Relaxed point defects in C4H4O3N2 (P212121)

Each is one defect in a periodic cell, named by the atoms that it adds and removes. Nearby atoms may have rearranged, and its site needn't be the most stable one. Unless it was free, the lattice is the bulk crystal's, which may come from another functional.

N in place of one H atom (C32H31N17O24, charge +1, atomic moments summing to 0.8 μB), loosely relaxed in r2SCAN+rVV10:
104
Lattice="4.7802 -7.0091 0 -4.7802 -7.0091 0 0 0 -14.4794" pbc="T T T"
H -1.322 -9.316 -14.227
O 0.988 -4.031 -14.155
O 1.062 -11.144 -14.13
H -1.007 -2.099 -13.949
C 0.238 -11.494 -13.304
C 0.197 -4.457 -13.332
C -1.11 -9.383 -13.162
H -0.25 -8.754 -12.921
O 0.93 -6.775 -12.937
C -1.104 -2.362 -12.897
N -0.808 -10.765 -12.807
O -3.864 -6.798 -12.753
C 0.147 -5.873 -12.729
N -0.827 -3.773 -12.732
C 0.161 -12.869 -12.607
H 2.663 -9.163 -12.557
H -1.979 -9.067 -12.586
H -0.387 -1.769 -12.321
C -1.56 -11.546 -11.932
N -0.941 -5.85 -11.895
C -1.56 -4.619 -11.899
N 3.844 -5.76 -11.797
H -1.348 -6.631 -11.364
O 2.178 -4.212 -11.385
O -2.576 -4.325 -11.288
H 3.405 -6.513 -11.248
H 1.388 -10.039 -10.411
H 1.38 -3.016 -10.414
O -2.151 -7.735 -10.321
O 2.613 -7.726 -10.343
N 0.951 -9.268 -9.887
N 0.955 -2.252 -9.873
C 1.586 -8.048 -9.764
C -3.185 -8.046 -9.748
C -0.151 -9.354 -9.079
C -0.149 -2.329 -9.068
O -0.93 -10.275 -8.959
H -2.632 -5.633 -8.97
H 2.147 -5.647 -8.977
O -0.934 -3.245 -8.951
H 0.417 -12.223 -8.86
N -3.918 -7.259 -8.87
N 0.855 -7.269 -8.877
H 0.415 -5.22 -8.896
C -3.582 -5.889 -8.504
C 1.189 -5.895 -8.523
C -0.205 -7.976 -8.366
C -0.203 -0.952 -8.365
O 3.756 -7.574 -7.556
O -1.021 -7.597 -7.55
H -3.503 -5.827 -7.42
H 1.258 -5.82 -7.439
H -1.135 -4.639 -7.116
H -1.096 -11.653 -7.006
O 1.325 -9.962 -6.937
O 1.416 -2.916 -6.926
C -2.573 -9.523 -6.1
C 2.15 -9.547 -6.149
C -1.179 -4.581 -6.03
C -1.167 -11.592 -5.921
N -1.541 -3.219 -5.655
N -1.513 -10.223 -5.555
H -1.928 -5.279 -5.649
H 2.84 -5.267 -5.561
H -0.205 -4.808 -5.602
H -0.209 -11.842 -5.47
O 1.376 -7.267 -5.547
O -3.333 -7.233 -5.52
C -2.551 -8.15 -5.394
C 2.176 -8.172 -5.446
C -0.84 -2.42 -4.772
C -0.819 -9.432 -4.661
N -1.469 -8.222 -4.553
N 3.278 -8.231 -4.636
O 0.198 -2.703 -4.186
H 3.675 -7.465 -4.078
O 0.2 -9.735 -4.042
H -1.048 -7.436 -4.05
H 0.933 -11.056 -3.161
O -0.227 -6.091 -3.229
H 0.965 -3.759 -3.219
O -0.448 -13.261 -3.059
N 1.324 -11.851 -2.632
C 0.744 -5.736 -2.592
N 1.362 -4.517 -2.634
C 0.626 -13.04 -2.518
H 0.627 -8.359 -2.331
C -2.347 -4.853 -1.848
C 2.461 -4.454 -1.818
H -0.017 -1.45 -1.777
O -1.519 -10.568 -1.699
C 1.38 -7.916 -1.659
N -3.446 -6.883 -1.691
N 1.463 -6.538 -1.682
O -1.544 -3.954 -1.66
H -3.073 -8.925 -1.648
C -3.841 -8.229 -1.31
C -2.315 -6.255 -1.223
H 2.299 -9.6 -1.053
C 2.518 -5.834 -1.114
N 2.191 -8.577 -0.98
O -1.466 -6.71 -0.487
O 3.332 -6.256 -0.334
H 0.86 -1.27 -0.224

N in place of one H atom (C32H31N17O24, charge -1, atomic moments summing to 0.7 μB), loosely relaxed in r2SCAN+rVV10:
104
Lattice="4.7802 -7.0091 0 -4.7802 -7.0091 0 0 0 -14.4794" pbc="T T T"
H -0.625 -2.463 -14.389
O 0.817 -11.413 -14.319
H -1.614 -9.568 -14.287
N 1.137 -8.488 -14.126
O 1.148 -4.436 -13.977
C 0.055 -11.686 -13.424
C -0.949 -2.484 -13.351
H 2.783 -9.188 -13.301
C -1.407 -9.583 -13.22
C 0.259 -4.67 -13.188
H -0.63 -8.856 -12.983
N -0.961 -10.925 -12.854
N -0.804 -3.848 -12.87
H -0.327 -1.813 -12.756
H -2.314 -9.371 -12.658
O -3.921 -6.902 -12.72
C 0.067 -12.996 -12.619
C 0.084 -5.894 -12.272
O 0.867 -6.788 -12.054
C -1.676 -4.485 -12.007
C -1.607 -11.652 -11.875
N 3.807 -5.86 -11.741
N -1.134 -5.699 -11.669
O -2.747 -4.057 -11.588
H 3.394 -6.606 -11.165
O 2.211 -4.281 -11.206
H -1.622 -6.399 -11.097
H 1.341 -10.037 -10.466
H 1.377 -3.066 -10.374
O -2.185 -7.784 -10.336
O 2.71 -7.842 -10.241
N 0.964 -9.296 -9.859
N 0.938 -2.299 -9.842
C -3.21 -8.089 -9.746
C 1.632 -8.101 -9.728
C -0.147 -9.334 -9.067
H -2.651 -5.659 -8.985
H 2.175 -5.648 -9.025
C -0.152 -2.363 -9.021
H 0.394 -12.249 -8.91
O -0.936 -10.246 -8.933
N -3.937 -7.289 -8.878
N 0.901 -7.279 -8.878
H 0.448 -5.241 -8.889
O -0.925 -3.288 -8.883
C -3.609 -5.912 -8.535
C 1.24 -5.907 -8.536
C -0.191 -7.951 -8.39
C -0.206 -0.981 -8.335
O -1.028 -7.528 -7.617
O 3.77 -7.588 -7.52
H -3.536 -5.829 -7.452
H 1.338 -5.823 -7.455
H -1.076 -11.591 -6.96
H -1.026 -4.56 -6.998
O 1.33 -9.902 -6.897
O 1.403 -2.804 -6.856
C 2.143 -9.476 -6.098
C -2.555 -9.435 -6.042
C -1.215 -11.532 -5.881
C -1.184 -4.493 -5.923
O 1.394 -7.175 -5.623
H -1.979 -5.176 -5.619
H 2.74 -5.172 -5.577
N -1.558 -3.13 -5.58
N -1.518 -10.158 -5.518
O -3.205 -7.11 -5.541
H -0.307 -11.835 -5.364
C -2.46 -8.053 -5.369
C 2.175 -8.084 -5.439
H -0.275 -4.746 -5.383
C -0.761 -9.366 -4.656
C -0.84 -2.292 -4.729
N 3.271 -8.104 -4.628
N -1.369 -8.135 -4.546
O 0.21 -2.557 -4.168
O 0.278 -9.695 -4.106
H 3.669 -7.338 -4.069
H -0.887 -7.349 -4.026
O -0.217 -6.057 -3.364
O -0.049 -13.197 -3.326
H 1.18 -10.916 -3.27
H 0.959 -3.755 -3.162
C 0.882 -5.858 -2.803
N -3.168 -4.692 -2.772
C -3.824 -5.905 -2.694
N 1.422 -4.561 -2.745
N 1.67 -6.759 -2.193
C 2.553 -4.579 -1.99
C -2.111 -4.638 -1.903
H 0.272 -1.252 -1.855
O -1.454 -10.666 -1.777
N -3.133 -6.715 -1.809
H -2.796 -8.782 -1.744
O -1.365 -3.702 -1.708
H 1.685 -9.17 -1.484
C 2.635 -6.066 -1.531
C -3.538 -8.052 -1.411
H -0.062 -8.555 -1.3
C -2.096 -6.019 -1.223
C 0.914 -8.734 -0.844
O 3.46 -6.485 -0.722
O -1.348 -6.418 -0.355
H -3.621 -8.069 -0.324

N in place of one O atom (C32H32N17O23, charge +1), loosely relaxed in r2SCAN+rVV10:
104
Lattice="4.7802 -7.0091 0 -4.7802 -7.0091 0 0 0 -14.4794" pbc="T T T"
H -1.305 -2.409 -14.465
O 0.883 -11.261 -14.43
H -1.453 -9.121 -14.1
O 1.029 -4.165 -14.08
C -0.042 -11.184 -13.756
C -1.226 -2.428 -13.379
C 0.139 -4.521 -13.333
H -0.405 -1.784 -13.065
C -1.353 -9.371 -13.045
N -0.949 -10.824 -12.934
H 2.631 -9.101 -12.908
N -0.955 -3.789 -12.948
N -3.772 -6.893 -12.656
O 0.784 -6.794 -12.59
C 0.019 -5.851 -12.558
H -2.317 -9.306 -12.543
H -0.596 -8.765 -12.544
C 0.056 -13.385 -12.227
C -1.746 -4.511 -12.064
C 3.174 -4.671 -11.951
N -1.118 -5.71 -11.806
N 3.737 -5.871 -11.685
O -2.825 -4.146 -11.615
O 2.182 -4.261 -11.397
H -1.551 -6.444 -11.222
H 3.17 -6.533 -11.053
H 1.369 -10.017 -10.43
O 2.612 -7.741 -10.36
O -2.124 -7.763 -10.295
H 1.405 -3.05 -10.317
N 0.967 -9.265 -9.86
N 0.975 -2.267 -9.828
C -3.159 -8.064 -9.71
C 1.586 -8.046 -9.746
O -0.92 -10.271 -8.957
C -0.136 -9.35 -9.048
C -0.145 -2.327 -9.037
H 0.457 -12.217 -8.872
N -3.896 -7.262 -8.858
N 0.879 -7.265 -8.863
H -2.589 -5.647 -8.931
H 2.184 -5.642 -8.895
H 0.445 -5.214 -8.892
O -0.94 -3.237 -8.945
C -3.557 -5.892 -8.496
C 1.203 -5.894 -8.493
C -0.184 -7.98 -8.338
C -0.193 -0.949 -8.349
O 3.76 -7.548 -7.562
O -0.996 -7.585 -7.531
H -3.504 -5.819 -7.411
H 1.226 -5.826 -7.407
H -1.137 -11.682 -7.022
H -1.103 -4.701 -7.039
O 1.386 -9.972 -6.913
O 1.399 -2.905 -6.9
C 2.204 -9.575 -6.106
C -2.573 -9.532 -6.078
C -1.168 -4.634 -5.954
C -1.186 -11.617 -5.936
N -1.515 -10.248 -5.563
O 1.477 -7.276 -5.551
H -1.941 -5.316 -5.59
H 2.828 -5.29 -5.559
N -1.509 -3.267 -5.591
H -0.22 -11.871 -5.504
O -3.295 -7.238 -5.483
H -0.211 -4.887 -5.502
C -2.519 -8.164 -5.369
C 2.254 -8.197 -5.418
C -0.784 -9.467 -4.682
C -0.782 -2.471 -4.716
N 3.353 -8.268 -4.601
N -1.419 -8.248 -4.555
O 0.244 -9.78 -4.094
H -0.963 -7.48 -4.052
H 3.773 -7.493 -4.073
O 0.252 -2.775 -4.137
H 1.099 -11.039 -3.365
O -0.024 -6.24 -3.162
H 1.14 -3.906 -3.203
O -0.266 -13.247 -3.126
N -3.251 -4.81 -2.84
C -3.949 -5.985 -2.654
N 1.575 -4.651 -2.637
C 0.966 -5.891 -2.548
C -2.154 -4.748 -2.022
H 0.393 -8.28 -1.766
N -3.217 -6.796 -1.79
C 2.606 -4.549 -1.753
O -1.4 -3.814 -1.843
H 0.201 -1.351 -1.832
H -2.87 -8.852 -1.706
H 2.117 -8.711 -1.641
N 1.676 -6.66 -1.62
O -1.436 -10.614 -1.529
C -3.618 -8.13 -1.374
C 1.337 -8.034 -1.281
C -2.127 -6.117 -1.302
C 2.667 -5.914 -1.054
O -1.343 -6.495 -0.452
H -3.699 -8.151 -0.287
H 1.237 -8.099 -0.196
O 3.456 -6.236 -0.177

N in place of one O atom (C32H32N17O23, charge -1), loosely relaxed in r2SCAN+rVV10:
104
Lattice="4.7802 -7.0091 0 -4.7802 -7.0091 0 0 0 -14.4794" pbc="T T T"
H -1.305 -2.422 -14.371
H -1.303 -9.335 -14.291
O 1.004 -4.119 -14.164
O 1.013 -11.072 -14.12
C 0.173 -4.506 -13.372
C 0.182 -11.472 -13.338
C -1.231 -2.434 -13.285
C -1.234 -9.401 -13.207
H -0.46 -1.736 -12.952
N -0.89 -3.786 -12.867
N -0.898 -10.768 -12.838
H 2.593 -9.175 -12.841
H -2.191 -9.147 -12.754
H -0.461 -8.72 -12.843
O -3.87 -6.753 -12.716
O 0.898 -6.786 -12.734
C 0.128 -12.841 -12.626
C 0.116 -5.862 -12.644
C -1.621 -11.554 -11.963
C -1.61 -4.552 -11.971
N -0.978 -5.767 -11.827
N 3.801 -5.753 -11.822
O -2.633 -4.228 -11.38
O 2.121 -4.239 -11.386
H -1.402 -6.52 -11.269
H 3.384 -6.516 -11.273
H 1.42 -10.025 -10.447
O 2.692 -7.76 -10.351
H 1.415 -3.032 -10.431
O -2.138 -7.745 -10.341
N 1.006 -9.263 -9.892
N 0.994 -2.277 -9.871
C -3.161 -8.066 -9.751
C 1.656 -8.055 -9.769
C -0.1 -9.334 -9.087
C -0.104 -2.368 -9.059
O -0.885 -10.251 -8.973
H -2.627 -5.643 -8.969
H 2.235 -5.644 -8.962
O -0.882 -3.293 -8.953
H 0.416 -12.252 -8.89
N -3.895 -7.285 -8.875
N 0.933 -7.263 -8.895
H 0.508 -5.211 -8.847
C -3.582 -5.909 -8.518
C 1.281 -5.903 -8.506
C -0.149 -7.956 -8.393
C -0.174 -0.994 -8.363
O 3.764 -7.612 -7.584
O -0.981 -7.545 -7.615
H 1.362 -5.86 -7.421
H -3.516 -5.837 -7.434
H -1.157 -4.704 -6.973
H -1.031 -11.706 -6.893
O 1.37 -9.915 -6.89
O 1.406 -3.034 -6.922
C -2.59 -9.602 -6.091
C 2.177 -9.541 -6.057
C -1.25 -4.63 -5.89
C -1.165 -11.614 -5.814
O -3.405 -7.3 -5.716
O 1.534 -7.208 -5.551
N -1.55 -10.251 -5.499
C -2.594 -8.188 -5.501
H -2.048 -5.288 -5.535
H 2.84 -5.3 -5.484
N -1.566 -3.257 -5.533
C 2.253 -8.167 -5.362
H -0.309 -4.903 -5.416
H -0.235 -11.853 -5.3
N -1.515 -8.163 -4.682
C -0.816 -2.473 -4.66
C -0.838 -9.384 -4.645
N 3.343 -8.258 -4.538
H -1.144 -7.376 -4.146
O 0.226 -2.795 -4.11
H 3.801 -7.492 -4.008
N 0.195 -9.539 -3.942
H 0.586 -10.493 -3.823
H 1.083 -4.005 -3.171
O -0.191 -13.332 -3.144
O -0.142 -6.308 -3.14
N -3.257 -4.8 -2.873
N 1.524 -4.78 -2.66
C -3.899 -5.964 -2.637
C 0.874 -5.994 -2.547
C -2.224 -4.718 -1.999
H 0.348 -8.429 -1.826
C 2.595 -4.696 -1.806
O -1.426 -3.798 -1.829
H 0.243 -1.353 -1.751
N -3.22 -6.767 -1.68
N 1.595 -6.784 -1.655
O -1.443 -10.768 -1.611
H -2.827 -8.823 -1.576
H 2.048 -8.826 -1.568
C -3.594 -8.105 -1.271
C 1.244 -8.145 -1.278
C -2.175 -6.046 -1.191
C 2.637 -6.074 -1.12
O 3.425 -6.455 -0.273
O -1.381 -6.397 -0.324
H 1.081 -8.184 -0.203
H -3.71 -8.132 -0.188

One C vacancy (C31H32N16O24, charge -2), loosely relaxed in r2SCAN+rVV10:
103
Lattice="4.7803 -7.0096 0 -4.7803 -7.0096 0 0 0 -14.4789" pbc="T T T"
H -1.282 -9.493 -14.28
H -1.374 -2.405 -14.269
O 0.969 -4.062 -14.179
O 1.066 -11.252 -14.018
C 0.164 -4.505 -13.374
C 0.191 -11.633 -13.252
C -1.188 -9.527 -13.195
C -1.269 -2.458 -13.185
H -0.389 -8.855 -12.871
O 0.903 -6.815 -12.913
N -0.891 -10.892 -12.792
N -0.899 -3.816 -12.82
H -0.501 -1.758 -12.85
H -2.126 -9.228 -12.733
H 2.564 -9.227 -12.708
O -3.941 -6.915 -12.652
C 0.14 -5.88 -12.729
C 0.082 -12.964 -12.564
N -0.933 -5.831 -11.868
C -1.586 -4.621 -11.931
C 3.121 -4.637 -11.926
N 3.74 -5.853 -11.773
O 2.064 -4.301 -11.386
H -1.344 -6.609 -11.335
O -2.597 -4.327 -11.3
H 3.292 -6.613 -11.239
H 1.344 -10.127 -10.4
O -2.12 -7.8 -10.377
O 2.598 -7.85 -10.38
H 1.375 -3.065 -10.435
N 0.913 -9.35 -9.883
N 0.962 -2.287 -9.902
C -3.164 -8.092 -9.797
C 1.563 -8.145 -9.781
C -0.187 -9.405 -9.055
C -0.14 -2.342 -9.083
H -2.61 -5.666 -9.032
H 2.138 -5.728 -9.008
H 0.444 -12.259 -8.876
O -0.961 -10.345 -8.921
N 0.851 -7.351 -8.905
N -3.89 -7.294 -8.932
H 0.411 -5.299 -8.897
O -0.911 -3.28 -8.937
C -3.549 -5.934 -8.552
C 1.187 -5.984 -8.545
C -0.235 -8.048 -8.396
C -0.195 -0.977 -8.425
O -1.064 -7.611 -7.607
O 3.755 -7.554 -7.638
H -3.442 -5.888 -7.469
H 1.276 -5.919 -7.461
H -1.067 -11.576 -6.959
H -1.048 -4.579 -7.038
O 1.409 -2.87 -6.851
O 1.347 -9.936 -6.837
C 2.192 -9.492 -6.071
C -2.562 -9.457 -6.039
C -1.145 -4.526 -5.955
C -1.163 -11.525 -5.875
H -1.926 -5.212 -5.618
N -1.486 -3.164 -5.582
N -1.495 -10.16 -5.501
O -3.277 -7.155 -5.527
O 1.466 -7.197 -5.541
H 2.831 -5.197 -5.541
H -0.202 -4.788 -5.481
H -0.222 -11.796 -5.404
C -2.511 -8.094 -5.374
C 2.249 -8.129 -5.414
C -0.762 -2.364 -4.717
C -0.777 -9.363 -4.627
N 3.362 -8.174 -4.609
N -1.427 -8.156 -4.527
H 3.781 -7.399 -4.076
O 0.285 -2.649 -4.138
O 0.259 -9.657 -4.034
H -0.998 -7.371 -4.012
O -0.225 -13.22 -3.163
H 1.036 -10.937 -3.216
O -0.238 -6.069 -3.189
H 1.098 -3.827 -3.244
N 1.472 -11.719 -2.708
N 1.5 -4.614 -2.716
C -3.959 -5.913 -2.588
C 0.808 -5.791 -2.604
C -2.212 -4.644 -1.873
C 2.596 -4.589 -1.88
H 0.254 -1.312 -1.791
O -1.392 -10.679 -1.733
N -3.234 -6.703 -1.719
N 1.496 -6.585 -1.719
O -1.464 -3.687 -1.721
H -2.803 -8.75 -1.631
H 1.148 -7.484 -1.402
H 1.016 -9.239 -1.298
C -3.584 -8.055 -1.317
C -2.151 -6.001 -1.214
C 2.606 -5.935 -1.206
H 0.893 -9.025 -0.588
O -1.315 -6.438 -0.431
O 3.422 -6.388 -0.415
H -3.692 -8.084 -0.233

One C vacancy (C31H32N16O24, charge -4), loosely relaxed in r2SCAN+rVV10:
103
Lattice="4.7803 -7.0096 0 -4.7803 -7.0096 0 0 0 -14.4789" pbc="T T T"
H -1.444 -2.424 -14.434
H -1.179 -9.405 -14.325
O 0.92 -11.24 -14.194
O 0.911 -4.051 -14.104
C 0.06 -11.653 -13.452
C 0.024 -4.498 -13.414
C -1.371 -2.41 -13.348
C -1.208 -9.498 -13.243
H -0.582 -1.725 -13.035
N -0.968 -10.883 -12.892
H -2.193 -9.21 -12.882
H 2.462 -9.12 -12.905
N -1.061 -3.763 -12.91
H -0.448 -8.85 -12.801
C -0.032 -12.996 -12.731
O -4.018 -6.91 -12.718
O 0.692 -6.793 -12.694
C -0.079 -5.852 -12.704
C 3.078 -4.619 -12.015
C -1.801 -4.517 -12.047
N 3.675 -5.843 -11.877
N -1.189 -5.732 -11.893
O -2.839 -4.194 -11.457
H 3.208 -6.603 -11.371
H -1.618 -6.5 -11.366
O 2.075 -4.266 -11.387
H 1.268 -10.075 -10.462
H 1.37 -3.06 -10.486
O -2.117 -7.805 -10.389
O 2.537 -7.816 -10.425
N 0.87 -9.313 -9.889
N 0.959 -2.29 -9.934
C -3.177 -8.095 -9.827
C 1.512 -8.102 -9.811
H 2.086 -5.672 -9.07
H -2.665 -5.643 -9.117
C -0.17 -2.333 -9.145
C -0.208 -9.364 -9.042
N -3.916 -7.292 -8.987
O -0.95 -3.275 -9.035
H 0.387 -12.265 -8.931
O -0.971 -10.306 -8.874
N 0.807 -7.299 -8.938
H 0.368 -5.252 -8.88
C -3.59 -5.926 -8.618
C 1.159 -5.938 -8.569
C -0.24 -0.975 -8.502
C -0.26 -7.996 -8.398
O 3.691 -7.532 -7.747
O -1.083 -7.561 -7.607
H -3.461 -5.869 -7.538
H 1.293 -5.895 -7.489
O 1.381 -9.83 -6.89
H -1.128 -4.641 -6.911
O 1.411 -3.043 -6.855
H -0.805 -11.683 -6.675
C 2.212 -9.426 -6.078
C -2.61 -9.567 -6.032
O -3.448 -7.27 -5.77
C -1.227 -4.495 -5.835
C -1.09 -11.534 -5.633
O 1.537 -7.118 -5.642
N -1.525 -3.104 -5.566
C -2.651 -8.133 -5.465
N -1.536 -10.163 -5.44
C 2.3 -8.048 -5.384
H 2.884 -5.216 -5.375
H -2.025 -5.118 -5.42
H -0.299 -4.756 -5.33
H -0.234 -11.707 -4.978
C -0.859 -9.235 -4.626
N -1.589 -8.063 -4.613
C -0.842 -2.265 -4.626
N 3.329 -8.063 -4.507
O 0.189 -9.446 -4.06
O 0.188 -2.641 -4.069
H -1.274 -7.269 -4.028
H 1.857 -10.676 -3.313
O -0.05 -6.259 -3.279
N -2.836 -4.657 -3.068
H 1.168 -3.988 -3.13
H 3.699 -7.128 -2.947
N 1.657 -4.797 -2.739
C 0.972 -6.02 -2.628
O 3.982 -6.84 -2.045
C -2.049 -4.762 -2.02
N -2.72 -7.049 -1.941
C 2.773 -4.759 -1.947
O -1.276 -10.801 -1.789
H 0.28 -8.36 -1.818
N 1.634 -6.796 -1.766
H 1.979 -8.868 -1.675
H 0.667 -1.517 -1.565
H -2.448 -9.071 -1.467
O -1.33 -3.84 -1.522
C 1.239 -8.122 -1.364
C 2.951 -6.181 -1.329
C -2.017 -6.127 -1.338
C -3.115 -8.231 -1.232
H 1.142 -8.139 -0.277
O -1.328 -6.308 -0.269
H -3.137 -8.081 -0.148
O 3.152 -6.214 -0.035

One interstitial O atom (C32H32N16O25, charge +2), loosely relaxed in r2SCAN+rVV10:
105
Lattice="4.7803 -7.0096 0 -4.7803 -7.0096 0 0 0 -14.4789" pbc="T T T"
H -1.327 -9.4 -14.255
H -1.077 -2.409 -14.16
O 1.009 -11.052 -14.072
O 3.083 -7.232 -14.083
O 1.069 -4.317 -14.138
C 0.256 -4.65 -13.301
C 0.221 -11.433 -13.23
C -1.26 -9.422 -13.166
C -0.999 -2.517 -13.078
H -0.503 -8.709 -12.831
N -0.755 -3.909 -12.763
N -0.873 -10.759 -12.747
H -2.223 -9.183 -12.717
O 0.909 -6.977 -12.693
O -3.795 -6.712 -12.654
H -0.179 -1.901 -12.7
H 2.847 -9.227 -12.603
C 0.168 -6.021 -12.571
C 0.208 -12.804 -12.506
C -1.505 -4.662 -11.872
C -1.575 -11.556 -11.848
N -0.914 -5.908 -11.758
N 3.901 -5.727 -11.68
O -2.511 -4.304 -11.284
O 2.136 -4.278 -11.32
H -1.365 -6.658 -11.207
H 3.477 -6.51 -11.159
H 1.413 -10.051 -10.425
H 1.333 -3.068 -10.408
O -2.148 -7.822 -10.316
O 2.655 -7.756 -10.33
N 0.979 -9.282 -9.896
N 0.922 -2.293 -9.867
C 1.619 -8.067 -9.763
C -3.19 -8.103 -9.745
C -0.116 -9.371 -9.087
C -0.168 -2.353 -9.053
O -0.899 -10.286 -8.964
H -2.596 -5.685 -8.981
H 2.164 -5.647 -8.967
H 0.454 -12.255 -8.902
N -3.899 -7.295 -8.862
N 0.89 -7.283 -8.874
H 0.426 -5.239 -8.887
O -0.965 -3.253 -8.918
C -3.555 -5.919 -8.521
C 1.208 -5.905 -8.514
C -0.17 -7.983 -8.367
C -0.191 -0.961 -8.348
O -0.989 -7.611 -7.551
O 3.777 -7.577 -7.537
H -3.487 -5.833 -7.438
H 1.271 -5.833 -7.429
H -1.093 -11.736 -7.081
H -1.138 -4.669 -7.068
O 1.387 -2.986 -6.997
O 1.373 -9.925 -6.944
C -2.586 -9.603 -6.18
C 2.185 -9.536 -6.132
C -1.17 -11.655 -5.999
C -1.191 -4.592 -5.983
N -1.52 -10.281 -5.654
O -3.354 -7.306 -5.605
H -1.961 -5.265 -5.597
H 2.836 -5.323 -5.63
N -1.521 -3.215 -5.628
H -0.213 -11.89 -5.534
C -2.563 -8.213 -5.472
O 1.418 -7.248 -5.515
H -0.225 -4.839 -5.546
C 2.217 -8.153 -5.414
C -0.816 -9.487 -4.756
C -0.806 -2.42 -4.745
N -1.485 -8.285 -4.642
N 3.321 -8.224 -4.615
O 0.213 -9.779 -4.165
O 0.239 -2.708 -4.176
H -1.091 -7.509 -4.104
H 3.739 -7.462 -4.065
H 0.928 -3.926 -3.402
H 0.953 -10.989 -3.203
O -0.335 -6.243 -3.178
O -0.298 -13.287 -3.018
N 1.347 -4.693 -2.832
C 0.697 -5.876 -2.666
N 1.383 -11.741 -2.642
C -4.025 -5.946 -2.486
C 2.446 -4.589 -2.021
O -1.549 -10.69 -1.892
H 0.135 -8.24 -1.896
H 1.862 -8.709 -1.786
C -2.288 -4.63 -1.846
N 1.447 -6.656 -1.694
O -1.516 -3.7 -1.746
H 0.223 -1.342 -1.676
H -2.825 -8.757 -1.601
N -3.284 -6.715 -1.598
C 1.083 -8.046 -1.395
C 2.453 -5.912 -1.295
C -3.601 -8.087 -1.224
C -2.211 -6.004 -1.124
O 3.346 -6.129 -0.379
H 1.002 -8.176 -0.319
O -1.364 -6.381 -0.339
H -3.656 -8.15 -0.137

One interstitial O atom (C32H32N16O25, charge +1, atomic moments summing to 0.8 μB), loosely relaxed in r2SCAN+rVV10:
105
Lattice="4.7803 -7.0096 0 -4.7803 -7.0096 0 0 0 -14.4789" pbc="T T T"
H -1.33 -9.429 -14.224
O 3.158 -7.276 -14.184
H -1.087 -2.474 -14.164
O 1.035 -11.047 -14.052
O 1.097 -4.294 -14.144
C 0.303 -4.656 -13.289
C 0.256 -11.436 -13.201
C -1.242 -9.432 -13.137
C -0.997 -2.544 -13.079
H -0.495 -8.701 -12.824
O 0.975 -6.975 -12.772
N -0.828 -10.757 -12.702
H -2.201 -9.204 -12.676
O -3.765 -6.722 -12.672
N -0.706 -3.92 -12.742
H -0.193 -1.895 -12.721
H 2.846 -9.269 -12.604
C 0.226 -6.028 -12.604
C 0.25 -12.808 -12.492
C -1.447 -4.695 -11.855
C -1.535 -11.573 -11.823
N -0.844 -5.936 -11.766
N -0.843 -12.759 -11.669
O -2.461 -4.347 -11.276
O 2.166 -4.305 -11.316
H -1.294 -6.688 -11.217
H 3.515 -6.528 -11.138
H 1.44 -10.075 -10.405
H 1.347 -3.084 -10.379
O -2.16 -7.823 -10.333
O 2.645 -7.765 -10.35
N 0.984 -9.306 -9.902
N 0.923 -2.306 -9.861
C -3.198 -8.11 -9.75
C 1.611 -8.082 -9.777
C -0.122 -9.383 -9.096
O -0.89 -10.314 -8.983
H -2.593 -5.695 -8.99
H 2.152 -5.658 -8.972
C -0.176 -2.354 -9.045
H 0.461 -12.253 -8.904
N -3.909 -7.297 -8.878
N 0.875 -7.295 -8.903
H 0.414 -5.251 -8.888
O -0.962 -3.267 -8.914
C -3.552 -5.928 -8.532
C 1.196 -5.925 -8.527
C -0.184 -8.011 -8.393
C -0.203 -0.972 -8.359
O -1.005 -7.627 -7.585
O 3.762 -7.57 -7.558
H -3.481 -5.85 -7.448
H 1.259 -5.866 -7.441
H -1.088 -11.725 -7.083
H -1.158 -4.639 -7.064
O 1.365 -3.015 -6.971
O 1.352 -9.919 -6.914
C -2.601 -9.607 -6.176
C 2.171 -9.514 -6.119
C -1.168 -11.657 -6
C -1.2 -4.573 -5.978
N -1.53 -10.292 -5.641
O -3.362 -7.309 -5.61
H -1.963 -5.256 -5.593
H 2.843 -5.338 -5.644
H -0.228 -4.822 -5.558
N -1.533 -3.203 -5.608
H -0.209 -11.894 -5.541
C -2.58 -8.227 -5.487
O 1.412 -7.229 -5.492
C 2.204 -8.144 -5.41
C -0.828 -9.49 -4.759
N -1.489 -8.285 -4.661
C -0.818 -2.405 -4.739
N 3.319 -8.204 -4.616
O 0.197 -9.779 -4.152
O 0.225 -2.689 -4.155
H -1.083 -7.505 -4.145
H 3.741 -7.442 -4.075
H 0.893 -3.891 -3.42
H 0.912 -10.983 -3.214
O -0.341 -6.23 -3.196
O -0.354 -13.27 -2.951
N 1.317 -4.659 -2.839
C 0.678 -5.846 -2.681
N 1.338 -11.723 -2.631
C 0.717 -12.936 -2.453
C 2.393 -4.547 -2.002
O -1.604 -10.65 -1.86
H 0.142 -8.225 -1.93
C -2.314 -4.614 -1.858
H 1.864 -8.692 -1.76
O -1.542 -3.681 -1.784
N 1.441 -6.637 -1.711
H 0.218 -1.333 -1.651
H -2.829 -8.729 -1.571
N -3.303 -6.693 -1.58
C 1.073 -8.026 -1.402
C 2.399 -5.871 -1.27
C -3.61 -8.063 -1.199
C -2.214 -5.977 -1.138
O -1.343 -6.361 -0.383
O 3.306 -6.084 -0.35
H 0.95 -8.136 -0.328
H -3.662 -8.123 -0.112
